Relaxed structures from a DFT study of the aqueous cleavage of the Si-N bond of Si(NH2)3-NHSiH3 (a cluster model of silicon nitride) by F⁻; 3 further explicit waters

They can include metastable forms and fragments. Learned potentials proposed many of the starting structures.

The reactants' complex (1 F, 16 H, 4 N, 3 O and 2 Si atoms, charge -1, singlet), relaxed in B3LYP-D4 in a continuum of water:
26
pbc="F F F"
N 1.745 -0.69 -2.382
Si 1.316 -0.027 -0.853
N 1.235 1.695 -1.036
N 2.346 -0.236 0.531
N -0.173 -0.791 -0.461
Si -1.292 -1.554 -1.527
F -1.485 0.345 1.887
O -1.254 2.45 0.288
O -3.638 -1.064 2.098
O 0.941 0.719 2.857
H 1.776 -1.7 -2.511
H 2.486 -0.247 -2.922
H 1.112 2.075 -1.974
H 1.905 2.266 -0.523
H 3.257 0.223 0.498
H 2.482 -1.199 0.842
H -0.587 -0.51 0.439
H -2.456 -2.01 -0.725
H -1.804 -0.665 -2.608
H -0.692 -2.737 -2.2
H -1.388 1.682 0.899
H -0.418 2.226 -0.186
H -4.085 -0.757 2.899
H -2.809 -0.508 2.037
H 0.008 0.583 2.553
H 1.476 0.431 2.078

The products' complex (1 F, 16 H, 4 N, 3 O and 2 Si atoms, charge -1, singlet), relaxed in B3LYP-D4 in a continuum of water:
26
pbc="F F F"
N -0.541 -0.643 1.948
Si 0.825 0.119 1.169
N 1.748 1.303 2.066
N -0.519 1.722 0.775
N -1.476 -0.5 -1.778
Si -2.59 -1.56 -1.021
F 1.873 -1.157 1.701
O 1.403 2.009 -1.942
O 1.707 -2.321 -1.449
O 1.053 -0.047 -0.43
H -0.469 -1.637 2.149
H -1.497 -0.404 1.703
H 2.7 1.05 2.319
H 1.706 2.289 1.822
H -0.926 2.157 1.607
H -0.051 2.459 0.243
H -0.575 -0.303 -1.307
H -3.647 -1.936 -1.998
H -1.865 -2.78 -0.585
H -3.302 -1.024 0.18
H 2.302 2.325 -1.773
H -1.825 0.324 -2.265
H 1.287 1.201 -1.325
H 2.505 -2.62 -0.991
H -1.295 1.402 0.19
H 1.469 -1.429 -1.007

An intermediate (1 F, 16 H, 4 N, 3 O and 2 Si atoms, charge -1, singlet), relaxed in B3LYP-D4 in a continuum of water:
26
pbc="F F F"
N 0.136 -1.617 0.865
Si 0.626 -0.05 0.029
N -0.365 -0.431 -1.399
N -0.057 0.924 1.345
N 2.36 -0.358 -0.026
Si 3.562 0.677 -0.678
F 0.998 1.517 -0.798
O -2.808 1.25 1.071
O -2.781 0.835 -1.685
O -2.57 -1.634 1.336
H 0.386 -2.452 0.331
H 0.572 -1.738 1.782
H -0.586 -1.418 -1.524
H 0.024 -0.079 -2.273
H -0.079 0.478 2.261
H 0.335 1.859 1.444
H 2.684 -1.237 0.372
H 3.685 1.999 -0.004
H 3.434 0.948 -2.137
H 4.879 -0.006 -0.497
H -2.943 1.183 0.099
H -1.811 1.181 1.161
H -1.902 0.348 -1.559
H -3.409 0.151 -1.96
H -2.796 -0.683 1.29
H -1.573 -1.647 1.155

An intermediate (1 F, 16 H, 4 N, 3 O and 2 Si atoms, charge -1, singlet), relaxed in B3LYP-D4 in a continuum of water:
26
pbc="F F F"
N -0.889 1.17 0.979
Si -0.873 1.105 -0.747
N 0.112 2.217 -1.663
N -1.737 -0.193 -1.569
N 0.756 -0.133 -0.613
Si 2.315 0.552 -0.08
F -2.244 2.154 -0.832
O -2.359 -2.178 0.385
O 0.183 -2.214 1.128
O 0.868 -0.704 3.098
H -1.669 1.608 1.457
H -0.358 0.564 1.597
H -0.37 2.987 -2.122
H 0.863 1.884 -2.262
H -2.563 0.112 -2.082
H -1.204 -0.822 -2.169
H 0.894 -0.558 -1.537
H 2.1 1.574 0.959
H 3.152 -0.544 0.466
H 2.992 1.133 -1.26
H -2.263 -1.464 -0.296
H -1.411 -2.28 0.705
H 0.509 -0.952 0.021
H 0.717 -3.007 0.982
H 0.647 -1.349 2.332
H 1.834 -0.661 3.123
